Relaxed point defects in K4BaTa6Si4O26 (Amm2)

Each is one defect in a periodic cell, named by the atoms that it adds and removes. Nearby atoms may have rearranged, and its site needn't be the most stable one. Unless it was free, the lattice is the bulk crystal's, which may come from another functional.

Zr in place of one Ta atom (Ba3K12O78Si12Ta17Zr, charge -1), loosely relaxed in r2SCAN:
123
Lattice="-7.7672 7.8325 -4.5573 -7.7672 -7.8325 -4.5573 -7.7672 0 9.1147" pbc="T T T"
Ta -13.571 -1.86 -6.173
Zr -13.56 1.902 -6.168
O -11.639 -2.22 -6.027
O -11.557 2.287 -5.971
O -17.662 -0.016 -5.66
O -9.824 -0.002 -5.674
O -13.447 -0.08 -5.572
K -11.664 -4.682 -4.526
K -7.759 -4.681 -4.514
K -11.659 4.699 -4.517
K -7.754 4.687 -4.54
O -13.832 -2.449 -4.225
O -9.483 -2.373 -4.219
O -9.436 2.358 -4.201
O -13.897 2.398 -4.143
Ba -15.523 0.025 -3.679
Ba -7.761 0.009 -3.666
O -9.905 -6.432 -3.525
O -9.866 6.424 -3.518
Si -13.289 -2.574 -2.718
O -11.661 -2.551 -2.713
Si -10.033 -2.57 -2.718
Si -5.504 -2.53 -2.717
Si -13.288 2.577 -2.679
O -11.655 2.553 -2.72
Si -10.027 2.564 -2.717
Si -5.507 2.57 -2.712
O -5.997 3.996 -2.155
O -13.773 -3.987 -2.104
O -9.57 -4.004 -2.143
O -6.032 -3.92 -2.128
O -13.743 4.004 -2.073
O -9.558 3.995 -2.135
O -17.208 -1.402 -1.771
O -13.848 -1.38 -1.794
O -9.46 -1.402 -1.768
O -6.056 -1.332 -1.793
O -17.227 1.394 -1.762
O -9.473 1.395 -1.756
O -6.077 1.41 -1.752
O -7.851 -6.115 -1.652
O -13.828 1.407 -1.714
O -7.78 6.061 -1.654
Ta -9.731 -5.974 -1.635
Ta -9.729 5.959 -1.632
O -11.658 5.635 -1.458
O -11.684 -5.618 -1.446
O -19.405 -0.04 -0.637
O -11.65 -0.029 -0.616
O -3.889 -0.003 -0.615
Ta -21.348 0.018 -0.293
Ta -17.485 -0.006 -0.308
Ta -13.589 -0.013 -0.303
Ta -9.715 -0.006 -0.305
Ta -5.816 0.011 -0.301
Ta -1.943 0.001 -0.299
O -15.531 -0.014 -0.166
O -7.771 -0.001 -0.175
K -11.642 -3.16 0.023
K -7.772 -3.153 0.011
K -15.546 -3.148 0.021
K -15.535 3.144 0.035
K -11.648 3.143 0.032
K -7.771 3.144 0.012
O -9.515 -5.458 0.34
O -13.834 -5.436 0.339
O -9.484 5.45 0.334
O -13.824 5.471 0.342
O -21.177 1.44 0.935
O -21.209 -1.4 1.047
O -17.626 -1.411 1.04
O -13.444 -1.435 1.029
O -9.858 -1.413 1.038
O -5.681 -1.401 1.043
O -17.625 1.393 1.04
O -13.418 1.38 1.047
O -9.87 1.395 1.043
O -5.683 1.416 1.045
Si -13.289 -5.274 1.846
Si -10.035 -5.269 1.848
Si -13.276 5.269 1.843
Si -10.02 5.266 1.84
O -11.662 -5.283 1.872
O -11.647 5.289 1.851
O -13.762 -3.852 2.45
O -17.296 -3.838 2.419
O -9.549 -3.84 2.426
O -17.25 3.846 2.396
O -13.734 3.822 2.399
O -9.548 3.832 2.415
O -13.86 -6.478 2.741
O -13.859 6.418 2.797
Ta -17.498 -1.876 2.927
Ta -13.573 -1.881 2.923
Ta -9.726 -1.876 2.923
Ta -5.801 -1.869 2.933
O -15.53 -1.779 2.905
O -7.769 -1.776 2.905
O -15.504 1.781 2.916
O -7.778 1.775 2.913
Ta -17.493 1.886 2.927
Ta -13.564 1.868 2.924
Ta -9.727 1.872 2.927
Ta -5.8 1.885 2.934
O -11.648 -2.206 3.083
O -11.64 2.206 3.112
O -13.451 -0.008 3.433
O -9.845 -0.004 3.443
O -5.71 0.006 3.458
K -11.625 -4.661 4.59
K -11.659 4.694 4.592
O -9.484 -2.362 4.891
O -13.799 -2.337 4.887
O -13.801 2.356 4.896
O -9.481 2.367 4.9
Ba -7.763 -0.005 5.46
O -11.639 -2.558 6.417
Si -10.011 -2.565 6.4
O -11.645 2.557 6.422
Si -10.019 2.566 6.405
O -9.457 -1.389 7.348
O -9.456 1.393 7.353
O -7.775 -0.004 8.956

Zr in place of one Ta atom (Ba3K12O78Si12Ta17Zr, charge +1), loosely relaxed in r2SCAN:
123
Lattice="-7.7672 7.8325 -4.5573 -7.7672 -7.8325 -4.5573 -7.7672 0 9.1147" pbc="T T T"
Ta -13.612 -1.987 -6.219
Zr -13.466 2.09 -6.212
O -15.003 0.68 -6.058
O -11.685 -2.036 -5.978
O -11.542 2.25 -5.923
O -17.614 0.011 -5.642
O -13.735 0.014 -5.567
O -9.778 0.009 -5.638
K -11.62 -4.711 -4.588
K -11.623 4.772 -4.47
O -13.747 -2.445 -4.233
O -9.483 -2.434 -4.199
O -9.399 2.369 -4.207
O -13.921 2.51 -4.199
Ba -7.766 0.01 -3.639
Ba -15.561 -0.037 -3.525
O -9.821 6.47 -3.48
O -9.738 -6.406 -3.431
O -11.668 2.536 -2.798
Si -5.497 2.511 -2.769
O -11.607 -2.7 -2.653
Si -13.235 -2.607 -2.714
Si -9.975 -2.642 -2.677
Si -5.524 -2.501 -2.728
Si -13.296 2.606 -2.727
Si -10.043 2.557 -2.742
O -6.191 -3.858 -2.156
O -5.902 3.986 -2.219
O -9.443 -4.07 -2.077
O -13.8 -3.997 -2.109
O -13.709 4.025 -2.06
O -9.622 3.998 -2.137
O -13.774 -1.396 -1.801
O -5.989 -1.292 -1.78
O -17.261 1.408 -1.772
O -13.824 1.41 -1.78
O -9.494 1.397 -1.764
O -17.239 -1.428 -1.724
O -9.443 -1.444 -1.738
O -6.09 1.431 -1.745
Ta -9.961 -5.965 -1.566
Ta -9.739 5.944 -1.604
O -7.781 5.895 -1.62
O -11.708 -5.613 -1.44
O -11.655 5.685 -1.443
O -19.402 -0.036 -0.613
O -11.642 -0.041 -0.633
O -3.861 0.11 -0.524
Ta -17.48 0.005 -0.288
Ta -13.57 0.01 -0.333
Ta -9.713 0.006 -0.306
Ta -5.809 0.038 -0.279
Ta -1.911 0.025 -0.276
Ta -21.327 0.069 -0.29
O -15.525 0.01 -0.243
O -7.767 0.031 -0.174
K -15.555 -3.12 0.03
K -15.524 3.167 0.013
K -11.667 3.181 -0.02
K -7.812 3.153 0.004
K -11.668 -3.047 0.079
K -7.763 -3.049 0.093
O -9.372 -5.492 0.302
O -13.87 -5.427 0.304
O -13.825 5.52 0.364
O -9.499 5.464 0.361
O -21.168 1.535 0.904
O -13.483 -1.393 1.023
O -17.628 1.414 1.048
O -13.395 1.401 1.018
O -5.691 1.465 1.045
O -17.607 -1.371 1.073
O -9.842 -1.379 1.057
O -5.684 -1.366 1.063
O -21.239 -1.326 1.096
O -9.927 1.395 1.05
O -11.622 -5.281 1.697
Si -13.253 -5.269 1.785
Si -9.996 -5.263 1.794
Si -10.038 5.249 1.865
Si -13.284 5.275 1.864
O -11.659 5.255 1.87
O -17.437 -3.807 2.392
O -13.706 -3.849 2.412
O -9.543 -3.827 2.372
O -17.246 3.847 2.431
O -13.772 3.822 2.385
O -9.549 3.812 2.419
O -13.785 -6.475 2.704
O -13.842 6.41 2.849
Ta -13.571 -1.865 2.904
Ta -9.734 -1.86 2.932
O -15.54 -1.835 2.912
O -7.776 -1.77 2.931
O -7.834 1.727 2.852
O -15.507 1.764 2.86
Ta -17.447 1.891 2.929
Ta -13.589 1.877 2.89
Ta -9.827 1.873 2.932
Ta -5.985 1.886 2.917
Ta -17.491 -1.854 2.954
Ta -5.815 -1.847 2.959
O -11.651 -2.198 3.058
O -11.676 2.248 3.167
O -13.456 0.003 3.399
O -9.88 0.001 3.459
O -5.722 0.037 3.457
K -15.515 -4.63 4.454
K -11.578 -4.639 4.474
K -15.526 4.707 4.556
K -11.663 4.756 4.621
O -9.526 -2.37 4.907
O -13.791 -2.291 4.877
O -13.872 2.325 4.875
O -9.433 2.355 4.893
Ba -7.778 -0.02 5.52
O -11.652 2.458 6.319
O -11.673 -2.674 6.443
Si -10.043 -2.582 6.419
Si -10.033 2.559 6.373
O -9.54 -1.384 7.377
O -9.459 1.44 7.381
O -7.755 0.031 8.881

Zr in place of one Ta atom (Ba3K12O78Si12Ta17Zr, charge +3, atomic moments summing to 1.7 μB), loosely relaxed in r2SCAN:
123
Lattice="-7.7672 7.8325 -4.5573 -7.7672 -7.8325 -4.5573 -7.7672 0 9.1147" pbc="T T T"
Ta -13.568 -1.865 -6.237
Ta -13.575 1.895 -6.225
O -11.631 -2.14 -6.144
O -11.645 2.154 -6.069
O -17.565 -0.008 -5.703
O -13.512 0.005 -5.7
K -7.787 -4.639 -4.555
K -11.629 -4.644 -4.489
K -11.651 4.6 -4.541
K -7.826 4.683 -4.534
O -13.747 -2.448 -4.31
O -13.768 2.415 -4.266
O -9.576 -2.355 -4.237
O -9.555 2.377 -4.234
Ba -15.554 0.002 -3.786
Ba -7.79 -0.056 -3.651
O -9.92 -6.442 -3.515
O -9.936 6.42 -3.516
Si -13.303 -2.629 -2.785
Si -10.067 -2.53 -2.708
Si -5.508 -2.534 -2.732
Si -13.29 2.523 -2.73
Si -10.041 2.522 -2.702
O -11.696 -2.423 -2.614
O -11.666 2.432 -2.632
Si -5.493 2.554 -2.595
O -13.69 -4.074 -2.199
O -9.653 -3.998 -2.158
O -5.954 -4.003 -2.209
O -13.707 3.964 -2.114
O -9.615 3.982 -2.133
O -5.986 4.004 -2.129
O -14.068 -1.514 -1.901
O -13.967 1.348 -1.851
O -9.41 -1.398 -1.768
O -9.357 1.386 -1.784
O -7.774 -6.011 -1.682
O -6.103 -1.414 -1.737
O -17.143 -1.34 -1.735
O -17.115 1.367 -1.723
O -6.11 1.386 -1.699
O -7.774 6.032 -1.694
Ta -9.725 -5.96 -1.648
Ta -9.728 5.934 -1.645
O -11.647 -5.712 -1.377
O -11.646 5.655 -1.377
O -19.484 -0.016 -0.661
O -3.891 -0.007 -0.718
O -11.514 0.107 -0.683
Zr -13.384 -0.18 -0.587
Ta -17.723 0.02 -0.355
Ta -21.533 -0.008 -0.286
Ta -9.601 0.003 -0.295
Ta -5.789 -0.043 -0.269
Ta -2.036 -0.012 -0.307
O -7.709 -0.034 -0.097
K -15.541 -3.269 0.027
K -7.759 -3.164 -0.01
K -7.753 3.15 -0.005
K -15.606 3.323 -0.024
K -11.602 -3.269 0.071
K -11.652 3.149 0.083
O -13.792 -5.466 0.354
O -9.459 -5.497 0.355
O -13.805 5.435 0.355
O -9.45 5.486 0.358
O -14.932 0.669 0.766
O -13.485 -1.496 0.98
O -21.22 -1.435 0.99
O -17.488 -1.351 0.977
O -9.862 -1.41 1.019
O -21.208 1.39 1.014
O -17.58 1.399 0.992
O -13.795 1.397 0.997
O -9.779 1.435 1.018
O -5.597 -1.442 1.064
O -5.602 1.347 1.075
O -11.621 -5.445 1.908
Si -13.247 -5.324 1.864
Si -9.997 -5.325 1.864
Si -13.248 5.296 1.86
Si -9.996 5.324 1.865
O -11.623 5.403 1.898
O -9.616 -3.855 2.431
O -17.321 -3.826 2.372
O -17.352 3.839 2.372
O -13.65 3.828 2.441
O -13.644 -3.87 2.465
O -9.595 3.866 2.458
O -13.896 -6.471 2.794
O -13.897 6.431 2.801
Ta -17.475 -1.869 2.897
O -15.526 -1.857 2.912
Ta -13.579 -1.89 2.865
Ta -9.733 -1.882 2.899
O -7.76 -1.858 2.877
Ta -5.788 -1.926 2.937
O -7.759 1.824 2.923
Ta -5.777 1.839 2.941
Ta -17.501 1.896 2.912
Ta -9.701 1.893 2.894
O -11.685 2.078 2.938
O -15.529 1.921 2.997
O -11.649 -2.109 3.092
Ta -13.606 1.941 3.135
O -13.542 0.037 3.35
O -17.521 0.01 3.388
O -9.749 0.005 3.387
O -5.78 -0.038 3.458
K -11.686 -4.62 4.607
K -11.612 4.663 4.635
O -13.805 -2.298 4.88
O -9.5 -2.316 4.886
O -9.58 2.337 4.88
O -13.773 2.358 4.989
Ba -7.793 -0.014 5.455
O -11.655 -2.489 6.42
Si -10.036 -2.533 6.392
Si -10.026 2.546 6.417
O -11.649 2.52 6.506
O -9.435 -1.397 7.367
O -9.421 1.395 7.368
O -7.833 -0.016 9.03

Zr in place of one Ta atom (Ba3K12O78Si12Ta17Zr, charge +2, atomic moments summing to 0.9 μB), loosely relaxed in r2SCAN:
123
Lattice="-7.7672 7.8325 -4.5573 -7.7672 -7.8325 -4.5573 -7.7672 0 9.1147" pbc="T T T"
O -11.629 -2.163 -6.172
Ta -13.573 -1.864 -6.238
Ta -13.576 1.89 -6.225
O -11.641 2.178 -6.096
O -17.605 -0.008 -5.695
O -13.476 0.003 -5.7
O -9.788 0.008 -5.727
K -11.627 -4.648 -4.477
K -7.786 -4.63 -4.549
K -11.653 4.598 -4.528
K -7.827 4.676 -4.528
O -13.727 -2.448 -4.309
O -13.755 2.413 -4.266
O -9.588 -2.355 -4.237
O -9.573 2.375 -4.232
Ba -15.545 -0.003 -3.789
Ba -7.782 -0.049 -3.658
O -9.912 -6.444 -3.518
O -9.929 6.421 -3.517
Si -13.305 -2.639 -2.779
Si -10.063 -2.543 -2.703
Si -5.507 -2.541 -2.726
Si -13.294 2.535 -2.724
Si -10.041 2.53 -2.695
O -11.695 -2.454 -2.595
O -11.668 2.456 -2.614
Si -5.491 2.558 -2.594
O -13.731 -4.073 -2.209
O -9.609 -3.998 -2.163
O -5.976 -4.004 -2.21
O -13.745 3.966 -2.122
O -9.581 3.982 -2.14
O -6.004 4 -2.134
O -14.063 -1.508 -1.905
O -13.969 1.352 -1.854
O -9.412 -1.398 -1.775
O -9.364 1.381 -1.789
O -7.772 -6.036 -1.66
O -6.104 -1.415 -1.741
O -17.148 -1.339 -1.738
O -17.12 1.363 -1.728
O -6.108 1.385 -1.705
O -7.773 6.051 -1.673
Ta -9.735 -5.968 -1.644
Ta -9.741 5.938 -1.638
O -11.646 -5.657 -1.411
O -11.647 5.613 -1.408
O -19.485 -0.015 -0.659
O -3.896 -0.008 -0.722
O -11.532 0.093 -0.689
Zr -13.41 -0.169 -0.577
Ta -17.725 0.02 -0.358
Ta -21.536 -0.007 -0.294
Ta -9.61 0.001 -0.301
Ta -5.797 -0.041 -0.274
Ta -2.039 -0.012 -0.31
O -7.721 -0.035 -0.104
K -15.539 -3.283 0.015
K -7.762 -3.175 0.006
K -7.757 3.156 0.002
K -15.61 3.333 -0.032
K -11.592 -3.271 0.08
K -11.651 3.153 0.086
O -13.777 -5.464 0.35
O -9.473 -5.503 0.357
O -13.793 5.435 0.353
O -9.464 5.489 0.359
O -14.93 0.688 0.76
O -13.498 -1.503 0.978
O -21.227 -1.434 0.983
O -9.857 -1.411 1.016
O -17.466 -1.348 0.974
O -21.216 1.393 1.007
O -17.566 1.395 0.993
O -13.8 1.406 0.992
O -9.783 1.431 1.013
O -5.61 -1.441 1.055
O -5.61 1.345 1.067
O -11.623 -5.424 1.926
Si -13.25 -5.314 1.865
Si -9.996 -5.315 1.87
Si -13.251 5.291 1.862
Si -9.993 5.313 1.871
O -11.624 5.382 1.916
O -9.588 -3.855 2.428
O -17.294 -3.831 2.373
O -17.324 3.841 2.373
O -13.692 3.838 2.439
O -13.679 -3.87 2.46
O -9.566 3.867 2.458
O -13.893 -6.471 2.786
O -13.892 6.441 2.789
Ta -17.477 -1.873 2.898
Ta -13.566 -1.886 2.869
Ta -9.724 -1.867 2.905
Ta -5.794 -1.913 2.937
O -15.525 -1.831 2.936
O -7.76 -1.831 2.905
O -7.758 1.797 2.943
Ta -5.775 1.83 2.94
Ta -17.496 1.895 2.917
Ta -9.691 1.878 2.899
O -11.681 2.135 2.918
O -15.529 1.89 3.016
O -11.649 -2.154 3.065
Ta -13.587 1.936 3.125
O -13.502 0.033 3.346
O -9.816 0.006 3.399
O -5.719 -0.034 3.461
K -11.681 -4.619 4.61
K -11.605 4.665 4.64
O -13.789 -2.299 4.883
O -9.512 -2.321 4.889
O -9.589 2.341 4.883
O -13.748 2.356 4.984
Ba -7.789 -0.012 5.421
O -11.652 -2.513 6.444
Si -10.031 -2.538 6.4
Si -10.021 2.548 6.422
O -11.645 2.538 6.522
O -9.431 -1.395 7.365
O -9.419 1.391 7.366
O -7.836 -0.014 9.031

Zr in place of one Ta atom (Ba3K12O78Si12Ta17Zr, atomic moments summing to 0.9 μB), loosely relaxed in r2SCAN:
123
Lattice="-7.7672 7.8325 -4.5573 -7.7672 -7.8325 -4.5573 -7.7672 0 9.1147" pbc="T T T"
Ta -13.56 -1.889 -6.185
Zr -13.543 1.923 -6.171
O -11.641 -2.158 -5.992
O -11.551 2.247 -5.929
O -17.551 -0.007 -5.671
O -9.789 -0.001 -5.668
O -13.553 -0.076 -5.59
K -11.664 -4.674 -4.537
K -7.753 -4.69 -4.53
K -11.66 4.702 -4.525
O -13.839 -2.451 -4.229
O -9.462 -2.379 -4.221
O -9.407 2.362 -4.201
O -13.92 2.389 -4.141
Ba -7.754 0.011 -3.655
Ba -15.528 0.029 -3.607
O -9.913 -6.427 -3.517
O -9.872 6.429 -3.51
O -11.653 2.507 -2.762
Si -13.281 -2.562 -2.726
O -11.655 -2.516 -2.74
Si -10.031 -2.55 -2.726
Si -5.499 -2.514 -2.721
Si -10.03 2.543 -2.729
Si -13.281 2.567 -2.688
Si -5.502 2.552 -2.718
O -5.959 3.993 -2.156
O -13.726 -3.981 -2.092
O -9.603 -3.996 -2.136
O -6.004 -3.911 -2.118
O -13.679 4.013 -2.079
O -9.607 3.99 -2.133
O -17.209 -1.405 -1.766
O -13.846 -1.372 -1.802
O -9.447 -1.397 -1.769
O -6.055 -1.325 -1.79
O -17.229 1.393 -1.761
O -7.846 -6.059 -1.697
O -13.827 1.417 -1.703
O -9.467 1.396 -1.75
O -6.089 1.412 -1.748
O -7.775 6.003 -1.694
Ta -9.753 -5.942 -1.637
Ta -9.732 5.935 -1.636
O -11.682 -5.668 -1.42
O -11.65 5.703 -1.422
O -19.404 -0.044 -0.637
O -11.647 -0.034 -0.621
O -3.886 0.009 -0.613
Ta -21.342 0.019 -0.292
Ta -17.486 -0.006 -0.304
Ta -13.58 -0.014 -0.296
Ta -9.713 -0.008 -0.296
Ta -5.81 0.014 -0.292
Ta -1.94 0.004 -0.297
O -15.529 -0.016 -0.172
O -7.769 -0.003 -0.165
K -11.645 -3.16 0.014
K -15.543 -3.145 0.014
K -7.768 -3.14 0.02
K -15.529 3.14 0.033
K -11.651 3.138 0.024
K -7.773 3.134 0.019
O -9.502 -5.463 0.338
O -13.841 -5.432 0.341
O -13.839 5.477 0.341
O -9.467 5.461 0.331
O -21.166 1.437 0.943
O -17.628 -1.41 1.044
O -13.439 -1.437 1.031
O -9.864 -1.417 1.04
O -17.629 1.392 1.045
O -9.879 1.392 1.047
O -21.198 -1.401 1.052
O -5.668 -1.394 1.051
O -13.408 1.376 1.051
O -5.679 1.424 1.05
Si -13.286 -5.276 1.845
Si -10.035 -5.271 1.844
Si -13.275 5.274 1.838
O -11.647 5.308 1.826
Si -10.023 5.271 1.833
O -11.659 -5.287 1.857
O -17.344 -3.834 2.428
O -9.554 -3.842 2.427
O -17.282 3.843 2.399
O -13.716 3.82 2.392
O -9.566 3.83 2.405
O -13.751 -3.854 2.459
O -13.852 -6.48 2.746
O -13.86 6.413 2.805
Ta -17.468 -1.87 2.924
Ta -13.562 -1.884 2.922
Ta -9.73 -1.878 2.923
Ta -5.821 -1.861 2.936
O -15.525 -1.798 2.883
O -7.771 -1.8 2.882
O -15.5 1.799 2.894
O -7.78 1.802 2.895
Ta -17.472 1.884 2.925
Ta -13.56 1.869 2.924
Ta -9.736 1.874 2.93
Ta -5.828 1.889 2.938
O -11.647 -2.197 3.1
O -11.642 2.193 3.132
O -13.471 -0.01 3.434
O -9.82 -0.005 3.444
O -5.744 0.011 3.462
K -11.62 -4.659 4.581
K -15.515 4.695 4.556
K -11.654 4.689 4.581
O -9.469 -2.359 4.892
O -13.813 -2.336 4.889
O -13.814 2.355 4.896
O -9.472 2.375 4.9
Ba -7.765 0 5.482
Si -10.012 -2.556 6.397
O -11.638 -2.536 6.399
O -11.646 2.519 6.408
Si -10.022 2.557 6.402
O -9.456 -1.392 7.357
O -9.446 1.397 7.356
O -7.774 0 8.968

N in place of one O atom (Ba3K12NO77Si12Ta18, charge -1), loosely relaxed in r2SCAN:
123
Lattice="-7.7672 7.8325 -4.5573 -7.7672 -7.8325 -4.5573 -7.7672 0 9.1147" pbc="T T T"
Ta -13.554 -1.803 -6.139
Ta -13.558 1.801 -6.14
O -11.626 -2.238 -6.017
O -11.628 2.237 -6.018
O -17.616 -0.001 -5.67
O -9.83 -0.001 -5.673
N -13.437 0 -5.568
K -11.667 -4.683 -4.534
K -7.749 -4.683 -4.5
K -11.668 4.681 -4.535
K -7.749 4.681 -4.499
O -13.843 -2.472 -4.213
O -9.472 -2.37 -4.217
O -9.474 2.368 -4.218
O -13.841 2.47 -4.213
Ba -15.536 -0.002 -3.657
Ba -7.756 -0.003 -3.665
O -9.871 -6.428 -3.517
O -9.872 6.426 -3.518
Si -13.287 -2.58 -2.712
Si -10.033 -2.563 -2.72
Si -5.51 -2.567 -2.715
O -11.659 -2.545 -2.719
O -11.659 2.544 -2.716
Si -13.287 2.579 -2.712
Si -10.033 2.561 -2.719
Si -5.51 2.566 -2.715
O -5.998 -3.982 -2.156
O -5.999 3.981 -2.158
O -13.746 -3.994 -2.078
O -9.57 -3.994 -2.137
O -13.747 3.993 -2.079
O -9.569 3.993 -2.138
O -17.228 -1.402 -1.759
O -13.847 -1.39 -1.783
O -9.464 -1.396 -1.768
O -6.066 -1.381 -1.77
O -17.227 1.4 -1.76
O -13.848 1.389 -1.782
O -9.463 1.394 -1.769
O -6.066 1.38 -1.769
O -7.785 -6.038 -1.652
O -7.785 6.037 -1.653
Ta -9.714 -5.96 -1.632
Ta -9.712 5.958 -1.631
O -11.657 -5.645 -1.453
O -11.658 5.643 -1.452
O -19.416 0 -0.623
O -11.651 0 -0.621
O -3.886 0 -0.609
Ta -21.355 0 -0.273
Ta -17.488 -0.001 -0.307
Ta -13.589 -0.001 -0.313
Ta -9.714 -0.001 -0.305
Ta -5.821 -0.001 -0.308
Ta -1.944 -0.001 -0.3
O -15.535 -0.001 -0.175
O -7.771 -0.001 -0.176
K -11.647 -3.152 0.026
K -7.761 -3.152 -0.017
K -15.543 -3.149 0.027
K -15.543 3.148 0.027
K -11.646 3.149 0.027
K -7.761 3.152 -0.017
O -13.827 -5.469 0.349
O -9.495 -5.456 0.341
O -13.828 5.469 0.349
O -9.494 5.455 0.341
O -21.201 -1.402 1.042
O -17.628 -1.402 1.042
O -13.442 -1.408 1.027
O -9.861 -1.405 1.037
O -5.68 -1.407 1.046
O -21.202 1.402 1.042
O -17.628 1.401 1.041
O -13.442 1.406 1.027
O -9.861 1.403 1.037
O -5.68 1.406 1.045
Si -10.029 -5.266 1.847
Si -10.029 5.264 1.846
Si -13.283 -5.272 1.852
O -11.655 -5.28 1.863
Si -13.283 5.271 1.851
O -11.655 5.278 1.861
O -17.293 -3.841 2.409
O -13.757 -3.836 2.421
O -9.545 -3.835 2.421
O -17.293 3.84 2.411
O -13.756 3.834 2.42
O -9.545 3.833 2.42
O -13.85 -6.438 2.8
O -13.85 6.436 2.801
Ta -17.506 -1.882 2.926
Ta -13.573 -1.877 2.92
Ta -9.725 -1.875 2.924
Ta -5.797 -1.876 2.932
O -15.527 -1.778 2.906
O -7.77 -1.778 2.908
O -15.527 1.777 2.908
O -7.77 1.776 2.909
Ta -17.508 1.88 2.925
Ta -13.574 1.876 2.919
Ta -9.727 1.873 2.924
Ta -5.799 1.874 2.932
O -11.647 -2.2 3.087
O -11.646 2.199 3.088
O -13.459 -0.001 3.421
O -9.838 -0.001 3.443
O -5.71 -0.001 3.458
K -11.666 -4.69 4.609
K -11.666 4.689 4.609
O -9.479 -2.366 4.894
O -13.804 -2.341 4.888
O -13.804 2.338 4.888
O -9.479 2.364 4.894
Ba -7.759 -0.001 5.461
Si -10.02 -2.563 6.4
O -11.644 -2.542 6.407
O -11.644 2.539 6.408
Si -10.02 2.561 6.4
O -9.455 -1.392 7.35
O -9.454 1.391 7.35
O -7.773 -0.002 8.954

N in place of one O atom (Ba3K12NO77Si12Ta18, charge +1, atomic moments summing to 1.4 μB), relaxed in r2SCAN:
123
Lattice="-7.7672 7.8325 -4.5573 -7.7672 -7.8325 -4.5573 -7.7672 0 9.1147" pbc="T T T"
Ta -13.581 -1.876 -6.187
Ta -13.581 1.874 -6.187
O -11.651 -2.186 -6.03
O -11.651 2.184 -6.031
O -17.6 -0.001 -5.671
O -13.478 -0.001 -5.677
O -9.82 -0.001 -5.684
K -11.65 -4.65 -4.516
K -7.785 -4.677 -4.54
K -11.65 4.647 -4.517
K -7.785 4.675 -4.54
O -13.801 -2.359 -4.209
O -9.497 -2.368 -4.222
O -13.8 2.358 -4.209
O -9.497 2.365 -4.222
Ba -15.536 -0.001 -3.695
Ba -7.757 -0.001 -3.674
O -9.898 -6.435 -3.51
O -9.898 6.432 -3.51
Si -13.27 -2.55 -2.698
Si -10.016 -2.554 -2.703
Si -5.514 -2.559 -2.709
O -11.643 -2.51 -2.668
Si -13.27 2.548 -2.698
O -11.643 2.508 -2.667
Si -10.016 2.552 -2.703
Si -5.514 2.557 -2.709
O -13.738 -3.99 -2.133
O -9.559 -3.999 -2.141
O -5.983 -3.999 -2.144
O -13.738 3.987 -2.131
O -9.558 3.997 -2.141
O -5.983 3.997 -2.143
O -9.4 -1.398 -1.765
O -6.089 -1.394 -1.759
O -9.4 1.395 -1.764
O -6.089 1.391 -1.759
O -17.213 -1.378 -1.74
O -13.855 -1.38 -1.745
O -17.214 1.377 -1.74
O -13.855 1.376 -1.746
Ta -9.736 -5.959 -1.626
O -7.772 -6.044 -1.644
Ta -9.736 5.957 -1.626
O -7.772 6.042 -1.644
O -11.651 -5.635 -1.434
O -11.651 5.633 -1.434
O -19.514 -0.002 -0.707
O -11.556 -0.001 -0.715
O -3.885 -0.001 -0.679
Ta -21.463 -0.001 -0.286
Ta -17.689 -0.001 -0.316
Ta -13.38 -0.001 -0.321
Ta -9.607 -0.001 -0.289
Ta -5.78 -0.001 -0.297
Ta -1.991 -0.001 -0.298
N -15.534 -0.001 -0.127
O -7.725 -0.001 -0.124
K -15.536 -3.192 0.031
K -7.756 -3.171 0.029
K -15.536 3.189 0.031
K -7.756 3.168 0.029
K -11.624 -3.189 0.055
K -11.623 3.187 0.056
O -13.818 -5.475 0.343
O -13.818 5.473 0.343
O -9.487 -5.477 0.355
O -9.488 5.475 0.355
O -21.216 -1.4 1.04
O -17.652 -1.39 1.024
O -13.419 -1.388 1.022
O -9.857 -1.404 1.034
O -5.635 -1.403 1.042
O -21.216 1.398 1.04
O -17.652 1.387 1.024
O -13.418 1.385 1.022
O -9.857 1.401 1.034
O -5.635 1.4 1.043
Si -13.285 -5.284 1.852
O -11.657 -5.332 1.884
Si -10.029 -5.288 1.861
Si -13.285 5.282 1.852
O -11.657 5.331 1.884
Si -10.029 5.286 1.861
O -17.326 -3.832 2.405
O -13.735 -3.832 2.407
O -9.57 -3.847 2.431
O -17.326 3.83 2.405
O -13.735 3.83 2.406
O -9.57 3.845 2.432
O -13.898 -6.431 2.804
O -13.899 6.429 2.805
Ta -17.498 -1.879 2.931
Ta -13.573 -1.879 2.929
Ta -9.722 -1.877 2.924
Ta -5.801 -1.877 2.929
O -15.535 -1.797 2.881
O -7.765 -1.806 2.893
O -15.535 1.795 2.881
O -7.765 1.804 2.893
Ta -17.498 1.876 2.931
Ta -13.573 1.877 2.929
Ta -9.722 1.875 2.924
Ta -5.801 1.875 2.929
O -11.653 -2.179 3.086
O -11.653 2.177 3.086
O -13.486 -0.001 3.429
O -9.817 -0.001 3.431
O -5.714 -0.001 3.434
K -11.677 -4.655 4.598
K -11.678 4.653 4.598
O -13.814 -2.367 4.892
O -9.493 -2.359 4.897
O -13.814 2.365 4.892
O -9.494 2.356 4.897
Ba -7.777 -0.001 5.436
Si -10.03 -2.559 6.404
O -11.656 -2.537 6.422
O -11.656 2.535 6.422
Si -10.03 2.556 6.404
O -9.454 -1.399 7.363
O -9.454 1.397 7.364
O -7.812 -0.001 8.983
